Relaxed structures from a DFT study of atomic Br adsorbed on Al-terminated Al3Ti(110)

They can include metastable forms and reference structures, such as a clean host or a free molecule. Learned potentials proposed many of the starting structures, and made any amorphous part.

A slab (Al66BrTi18), relaxed in rev-vdW-DF2 with the first 48 atoms held:
85
Lattice="10.842 0 0 -2.7105 12.9145 0 0 0 25" pbc="T T F"
Al 1.355 2.152 6
Al 4.066 2.152 6
Al 6.776 2.152 6
Al 9.487 2.152 6
Al -1.355 6.457 6
Al 1.355 6.457 6
Al 4.066 6.457 6
Al 6.776 6.457 6
Al -1.355 10.762 6
Al 1.355 10.762 6
Al 4.066 10.762 6
Al 6.776 10.762 6
Al 0 0 7.355
Ti 2.711 0 7.355
Al 5.421 0 7.355
Ti 8.132 0 7.355
Ti 0 4.305 7.355
Al 2.71 4.305 7.355
Ti 5.421 4.305 7.355
Al 8.132 4.305 7.355
Al 0 8.61 7.355
Ti 2.711 8.61 7.355
Al 5.421 8.61 7.355
Ti 8.131 8.61 7.355
Al 1.355 2.152 8.71
Al 4.066 2.152 8.71
Al 6.776 2.152 8.71
Al 9.487 2.152 8.71
Al -1.355 6.457 8.71
Al 1.355 6.457 8.71
Al 4.066 6.457 8.71
Al 6.776 6.457 8.71
Al -1.355 10.762 8.71
Al 1.355 10.762 8.71
Al 4.066 10.762 8.71
Al 6.776 10.762 8.71
Ti 0 0 10.066
Al 2.711 0 10.066
Ti 5.421 0 10.066
Al 8.132 0 10.066
Al 0 4.305 10.066
Ti 2.71 4.305 10.066
Al 5.421 4.305 10.066
Ti 8.132 4.305 10.066
Ti 0 8.61 10.066
Al 2.711 8.61 10.066
Ti 5.421 8.61 10.066
Al 8.131 8.61 10.066
Al 1.358 2.155 11.408
Al 4.069 2.153 11.41
Al 6.778 2.152 11.409
Al 9.492 2.15 11.409
Al -1.355 6.457 11.408
Al 1.351 6.456 11.379
Al 4.066 6.458 11.443
Al 6.78 6.459 11.377
Al -1.361 10.764 11.409
Al 1.353 10.762 11.409
Al 4.062 10.761 11.41
Al 6.773 10.759 11.408
Ti 2.71 0.005 12.786
Ti 0.003 4.304 12.772
Ti 5.436 4.309 12.763
Ti 2.695 8.605 12.764
Ti 8.128 8.609 12.772
Ti 5.421 12.907 12.786
Al 0 -0.001 12.967
Al 5.421 -0.001 12.974
Al 2.724 4.338 12.978
Al 8.14 4.29 12.961
Al -0.01 8.623 12.96
Al 5.406 8.576 12.973
Al 6.799 6.442 14.022
Al 1.33 6.473 14.021
Al 1.357 2.158 14.06
Al 4.074 2.171 14.066
Al 6.776 2.156 14.064
Al 9.489 2.152 14.067
Al -1.356 6.457 14.058
Al 4.057 10.741 14.066
Al -1.358 10.761 14.067
Al 1.356 10.757 14.064
Al 6.774 10.755 14.06
Al 4.062 6.459 14.26
Br 4.125 6.466 16.621

A slab (Al66BrTi18), relaxed in rev-vdW-DF2 with the first 48 atoms held:
85
Lattice="10.842 0 0 -2.7105 12.9145 0 0 0 25" pbc="T T F"
Al 1.355 2.152 6
Al 4.066 2.152 6
Al 6.776 2.152 6
Al 9.487 2.152 6
Al -1.355 6.457 6
Al 1.355 6.457 6
Al 4.066 6.457 6
Al 6.776 6.457 6
Al -1.355 10.762 6
Al 1.355 10.762 6
Al 4.066 10.762 6
Al 6.776 10.762 6
Al 0 0 7.355
Ti 2.711 0 7.355
Al 5.421 0 7.355
Ti 8.132 0 7.355
Ti 0 4.305 7.355
Al 2.71 4.305 7.355
Ti 5.421 4.305 7.355
Al 8.132 4.305 7.355
Al 0 8.61 7.355
Ti 2.711 8.61 7.355
Al 5.421 8.61 7.355
Ti 8.131 8.61 7.355
Al 1.355 2.152 8.71
Al 4.066 2.152 8.71
Al 6.776 2.152 8.71
Al 9.487 2.152 8.71
Al -1.355 6.457 8.71
Al 1.355 6.457 8.71
Al 4.066 6.457 8.71
Al 6.776 6.457 8.71
Al -1.355 10.762 8.71
Al 1.355 10.762 8.71
Al 4.066 10.762 8.71
Al 6.776 10.762 8.71
Ti 0 0 10.066
Al 2.711 0 10.066
Ti 5.421 0 10.066
Al 8.132 0 10.066
Al 0 4.305 10.066
Ti 2.71 4.305 10.066
Al 5.421 4.305 10.066
Ti 8.132 4.305 10.066
Ti 0 8.61 10.066
Al 2.711 8.61 10.066
Ti 5.421 8.61 10.066
Al 8.131 8.61 10.066
Al 1.354 2.151 11.406
Al 4.067 2.151 11.407
Al 6.776 2.153 11.406
Al 9.488 2.153 11.407
Al 6.78 6.449 11.4
Al 9.483 6.449 11.399
Al 1.352 6.457 11.41
Al 4.068 6.457 11.409
Al -1.356 10.761 11.408
Al 1.358 10.763 11.411
Al 4.063 10.764 11.41
Al 6.777 10.761 11.406
Ti 2.711 0 12.784
Ti 8.131 0.012 12.788
Ti 0.007 4.301 12.766
Ti 5.414 4.299 12.766
Ti 2.71 8.612 12.778
Ti 8.131 8.621 12.751
Al 8.132 4.332 12.917
Al 0 0.004 12.968
Al 5.421 0.003 12.967
Al 2.711 4.296 12.958
Al -0.006 8.611 12.984
Al 5.427 8.61 12.987
Al 1.354 2.158 14.059
Al 4.068 2.158 14.06
Al 6.774 2.171 14.059
Al 9.488 2.17 14.061
Al -1.308 6.433 14.105
Al 1.37 6.447 14.058
Al 4.051 6.447 14.059
Al 6.729 6.433 14.107
Al -1.36 10.764 14.063
Al 1.358 10.763 14.065
Al 4.065 10.764 14.066
Al 6.779 10.765 14.062
Br 8.133 6.465 16.25
